Relaxed structures from a DFT study of the aqueous equilibrium [Ce(H2O)8]³⁺ + C10H12N2O8⁴⁻ ⇌ [Ce(C10H12N2O8)(H2O)2]⁻ + 6 H2O; ligand, in any protonation state: ethylenediaminetetraacetate

They can include metastable forms and fragments. Learned potentials proposed many of the starting structures.

A dissolved species (10 C, 1 Ce, 16 H, 2 N and 10 O atoms, charge -1, doublet), relaxed in B3LYP-D4 in a continuum of water:
39
pbc="F F F"
Ce 1.302 0.316 0.477
O 2.42 -1.689 -0.403
C 1.932 -2.491 -1.271
O 2.579 -3.38 -1.857
C 0.46 -2.291 -1.648
N -0.319 -1.63 -0.593
C -0.619 -2.577 0.496
C -0.711 -1.958 1.893
O -0.042 -0.889 2.1
O -1.377 -2.553 2.762
C -1.551 -1.021 -1.141
C -2.152 0.038 -0.231
N -1.254 1.191 -0.003
C -1.185 2.069 -1.185
C -0.127 1.687 -2.224
O 0.895 1.045 -1.805
O -0.287 2.069 -3.399
C -1.67 1.957 1.18
C -0.548 2.833 1.747
O 0.65 2.476 1.485
O -0.859 3.806 2.462
H 0.463 -1.648 -2.541
H 0.02 -3.26 -1.945
H -1.539 -3.148 0.284
H 0.2 -3.31 0.569
H -2.316 -1.799 -1.32
H -1.312 -0.588 -2.12
H -2.402 -0.397 0.745
H -3.106 0.377 -0.677
H -2.17 2.152 -1.677
H -0.905 3.083 -0.863
H -1.938 1.252 1.982
H -2.561 2.579 0.981
O 2.889 0.237 2.589
O 3.541 1.586 -0.099
H 3.782 -0.107 2.423
H 2.534 -0.319 3.3
H 3.767 2.31 0.506
H 3.517 1.994 -0.979

A dissolved species (10 C, 1 Ce, 14 H, 2 N and 9 O atoms, charge -1, doublet), relaxed in B3LYP-D4 in a continuum of water:
36
pbc="F F F"
Ce -1.113 0.43 1.163
O 0.779 1.912 1.129
C 2.016 1.582 1.112
O 2.959 2.394 1.094
C 2.337 0.088 1.192
N 1.282 -0.809 0.688
C 1.265 -2.065 1.451
C 0.621 -1.916 2.834
O -0.221 -0.964 2.979
O 0.911 -2.746 3.717
C 1.431 -1.068 -0.761
C 1.034 0.118 -1.624
N -0.389 0.498 -1.476
C -0.619 1.871 -1.95
C -1.899 2.493 -1.381
O -2.321 2.026 -0.269
O -2.424 3.44 -1.999
C -1.281 -0.445 -2.176
C -1.73 -1.653 -1.352
O -1.767 -1.507 -0.08
O -2.09 -2.682 -1.951
H 3.301 -0.108 0.692
H 2.492 -0.106 2.265
H 2.273 -2.502 1.556
H 0.647 -2.799 0.91
H 2.478 -1.335 -0.998
H 0.82 -1.945 -1.015
H 1.256 -0.129 -2.679
H 1.648 0.992 -1.372
H 0.206 2.509 -1.599
H -0.634 1.933 -3.052
H -0.831 -0.79 -3.123
H -2.215 0.075 -2.439
O -3.031 1.155 2.765
H -3.374 0.501 3.395
H -3.816 1.553 2.355

A dissolved species (10 C, 1 Ce, 12 H, 2 N and 8 O atoms, charge -1, doublet), relaxed in B3LYP-D4 in a continuum of water:
33
pbc="F F F"
Ce -0.811 -0.25 -1.887
O -2.082 1.236 -0.531
C -1.644 2.212 0.176
O -2.363 2.962 0.858
C -0.145 2.496 0.1
N 0.693 1.334 -0.251
C 1.863 1.764 -1.032
C 1.518 2.091 -2.488
O 0.481 1.519 -2.975
O 2.276 2.845 -3.126
C 1.105 0.576 0.951
C -0.021 -0.254 1.543
N -0.534 -1.285 0.613
C -1.863 -1.757 1.034
C -2.644 -2.424 -0.103
O -2.34 -2.065 -1.293
O -3.549 -3.228 0.186
C 0.399 -2.423 0.498
C 1.477 -2.267 -0.575
O 1.199 -1.503 -1.566
O 2.527 -2.922 -0.467
H 0.193 2.961 1.042
H -0.046 3.261 -0.686
H 2.377 2.624 -0.568
H 2.585 0.934 -1.072
H 1.95 -0.068 0.676
H 1.476 1.266 1.731
H -0.86 0.393 1.831
H 0.344 -0.727 2.474
H -1.805 -2.441 1.898
H -2.464 -0.889 1.343
H -0.165 -3.32 0.199
H 0.871 -2.65 1.468

A dissolved species (10 C, 1 Ce, 16 H, 2 N and 10 O atoms, charge -1, doublet), relaxed in B3LYP-D4 in a continuum of water:
39
pbc="F F F"
Ce 1.302 0.388 0.344
O 2.458 -1.568 -0.602
C 1.949 -2.411 -1.417
O 2.596 -3.274 -2.042
C 0.442 -2.302 -1.677
N -0.286 -1.663 -0.573
C -0.445 -2.605 0.549
C -0.472 -1.963 1.938
O 0.153 -0.857 2.077
O -1.04 -2.573 2.863
C -1.59 -1.132 -1.028
C -2.167 -0.076 -0.099
N -1.317 1.129 0.013
C -1.387 1.959 -1.203
C -0.376 1.605 -2.297
O 0.715 1.056 -1.924
O -0.642 1.921 -3.473
C -1.675 1.921 1.197
C -0.559 2.877 1.633
O 0.633 2.559 1.301
O -0.863 3.872 2.32
H 0.337 -1.678 -2.578
H 0.037 -3.299 -1.922
H -1.341 -3.236 0.416
H 0.422 -3.284 0.572
H -2.327 -1.952 -1.121
H -1.457 -0.718 -2.036
H -2.307 -0.489 0.908
H -3.173 0.199 -0.469
H -2.406 1.956 -1.628
H -1.158 3.003 -0.939
H -1.836 1.237 2.045
H -2.612 2.487 1.052
O 2.928 0.345 2.428
O 3.514 1.658 -0.346
H 2.478 0.159 3.267
H 3.44 1.153 2.588
H 4.325 1.128 -0.289
H 3.708 2.468 0.151

A dissolved species (10 C, 1 Ce, 16 H, 2 N and 10 O atoms, charge -1, doublet), relaxed in B3LYP-D4 in a continuum of water:
39
pbc="F F F"
Ce 1.277 -0.39 -0.489
O 1.002 -0.589 1.916
C 0.531 0.301 2.702
O 0.426 0.167 3.936
C 0.142 1.645 2.082
N -0.231 1.598 0.657
C 0.139 2.852 -0.013
C 1.641 2.957 -0.299
O 2.286 1.859 -0.408
O 2.137 4.09 -0.457
C -1.67 1.306 0.479
C -2.028 -0.143 0.767
N -1.354 -1.104 -0.133
C -1.967 -1.117 -1.473
C -1.413 -0.084 -2.456
O -0.204 0.294 -2.279
O -2.136 0.286 -3.4
C -1.354 -2.456 0.443
C -0.272 -3.364 -0.151
O 0.748 -2.789 -0.663
O -0.42 -4.599 -0.06
H -0.654 2.113 2.686
H 1.039 2.275 2.196
H -0.358 2.89 -0.994
H -0.192 3.74 0.555
H -1.946 1.568 -0.55
H -2.277 1.95 1.142
H -1.762 -0.4 1.801
H -3.125 -0.251 0.691
H -3.064 -1.015 -1.41
H -1.766 -2.09 -1.949
H -1.128 -2.383 1.518
H -2.339 -2.947 0.35
O 2.854 -0.856 -2.562
O 3.673 -1.136 0.379
H 2.419 -0.738 -3.421
H 3.244 -1.744 -2.597
H 4.403 -0.553 0.114
H 3.699 -1.142 1.349

A dissolved species (10 C, 1 Ce, 16 H, 2 N and 10 O atoms, charge -1, doublet), relaxed in B3LYP-D4 in a continuum of water:
39
pbc="F F F"
Ce 0.235 -1.122 -0.844
O -1.891 -1.268 0.311
C -2.769 -0.344 0.408
O -3.852 -0.461 1.011
C -2.487 0.963 -0.338
N -1.061 1.28 -0.536
C -0.873 2.032 -1.785
C -0.959 1.15 -3.035
O -0.693 -0.09 -2.887
O -1.233 1.692 -4.124
C -0.502 2.021 0.616
C -0.248 1.143 1.83
N 0.739 0.072 1.577
C 0.648 -0.982 2.596
C 1.265 -2.308 2.138
O 1.327 -2.51 0.878
O 1.626 -3.126 3.008
C 2.113 0.603 1.51
C 2.562 1.082 0.127
O 2.011 0.529 -0.885
O 3.471 1.93 0.06
H -3.013 1.794 0.163
H -2.964 0.831 -1.321
H -1.584 2.872 -1.875
H 0.14 2.461 -1.79
H -1.184 2.838 0.914
H 0.432 2.499 0.293
H 0.092 1.789 2.661
H -1.183 0.674 2.163
H 1.1 -0.674 3.555
H -0.415 -1.194 2.791
H 2.263 1.411 2.247
H 2.821 -0.199 1.769
O -0.653 -3.47 -1.686
O 1.989 -2.118 -2.556
H -1.5 -3.705 -1.275
H 1.625 -2.412 -3.406
H -0.066 -4.218 -1.492
H 2.669 -1.465 -2.788

A dissolved species (10 C, 1 Ce, 18 H, 2 N and 11 O atoms, charge -1, doublet), relaxed in B3LYP-D4 in a continuum of water:
42
pbc="F F F"
Ce 0.635 0.013 -1.081
O 1.891 1.751 0.161
C 2.366 1.655 1.34
O 3.129 2.49 1.869
C 2.018 0.39 2.128
N 0.785 -0.263 1.667
C 0.759 -1.688 2.027
C 0.041 -2.587 1.019
O -0.076 -2.15 -0.172
O -0.339 -3.714 1.401
C -0.386 0.464 2.206
C -1.71 0.071 1.572
N -1.802 0.447 0.141
C -2.804 -0.376 -0.558
C -2.578 -0.533 -2.065
O -1.374 -0.515 -2.479
O -3.575 -0.737 -2.79
C -2.117 1.881 0.009
C -1.582 2.557 -1.257
O -0.466 2.139 -1.706
O -2.226 3.516 -1.733
H 1.982 0.627 3.206
H 2.865 -0.298 1.978
H 1.792 -2.065 2.058
H 0.329 -1.848 3.032
H -0.211 1.54 2.064
H -0.457 0.295 3.297
H -2.526 0.544 2.149
H -1.867 -1.012 1.657
H -2.753 -1.4 -0.159
H -3.827 -0.003 -0.376
H -3.203 2.054 0.094
H -1.639 2.43 0.834
O 2.989 -1.172 -0.708
O 1.101 -1.74 -3.061
O 2.203 1.09 -2.943
H 3.414 -1.419 -1.543
H 2.109 0.61 -3.782
H 0.182 -1.832 -3.369
H 3.633 -0.604 -0.258
H 1.96 2.006 -3.152
H 1.334 -2.616 -2.717

A dissolved species (10 C, 1 Ce, 14 H, 2 N and 9 O atoms, charge -1, doublet), relaxed in B3LYP-D4 in a continuum of water:
36
pbc="F F F"
Ce 0.661 0.52 -1.441
O 1.804 1.429 0.46
C 2.179 0.799 1.51
O 2.765 1.324 2.473
C 1.948 -0.713 1.528
N 0.826 -1.189 0.699
C 1.117 -2.526 0.161
C 2.101 -2.498 -1.013
O 2.148 -1.42 -1.7
O 2.756 -3.528 -1.265
C -0.449 -1.186 1.451
C -1.039 0.203 1.63
N -1.389 0.852 0.348
C -2.592 0.251 -0.256
C -2.329 -0.929 -1.193
O -1.184 -0.973 -1.763
O -3.248 -1.742 -1.399
C -1.563 2.301 0.514
C -1.433 3.069 -0.807
O -0.73 2.52 -1.725
O -1.968 4.19 -0.899
H 2.886 -1.141 1.141
H 1.848 -1.06 2.571
H 1.489 -3.215 0.94
H 0.187 -2.957 -0.238
H -0.304 -1.635 2.451
H -1.159 -1.832 0.92
H -0.332 0.854 2.16
H -1.934 0.119 2.275
H -3.32 -0.048 0.517
H -3.091 1.002 -0.887
H -0.761 2.681 1.165
H -2.524 2.553 0.996
O 1.879 1.133 -3.661
H 2.744 0.716 -3.802
H 2.012 2.074 -3.861
